Relaxed point defects in Ba2EuCu4O8 (Cmmm)

Each is one defect in a periodic cell, named by the atoms that it adds and removes. Nearby atoms may have rearranged, and its site needn't be the most stable one. Unless it was free, the lattice is the bulk crystal's, which may come from another functional.

One interstitial O atom (Ba4Cu8Eu2O17, net moment 0.4 μB), relaxed in r2SCAN with the lattice free:
31
Lattice="-3.8762 -0.0008 3.8995 -3.8752 -0.0007 -3.8986 -1.9405 -13.5664 0.0003" pbc="T T T"
O -5.899 -11.989 -1.952
Cu -3.872 -11.742 -1.952
O -3.857 -9.699 -1.952
Cu -3.869 -7.835 -1.952
O -5.823 -7.69 -1.951
O -3.883 -5.961 -1.952
Cu -5.804 -5.828 -1.952
O -5.787 -4.038 -1.952
Cu -5.813 -1.79 -1.952
O -3.964 -1.575 -1.952
O -7.752 -11.976 -0.091
O -5.815 -1.604 -0.092
Ba -5.815 -9.868 -0.009
Ba -1.94 -9.867 0.004
Ba -7.75 -3.712 -0.009
Ba -3.875 -3.711 0.004
Eu -3.875 -0.007 -0.002
O -3.875 -11.976 0.087
O -1.938 -1.603 0.087
O -5.726 -12.004 1.948
Cu -3.877 -11.789 1.947
O -3.903 -9.542 1.947
Cu -3.885 -7.751 1.947
O -5.807 -7.618 1.947
O -3.867 -5.889 1.947
Cu -5.821 -5.745 1.947
O -5.833 -3.881 1.948
Cu -5.817 -1.837 1.947
O -3.79 -1.59 1.947
O -5.813 -0.007 1.948
Eu -3.875 -0.007 3.897
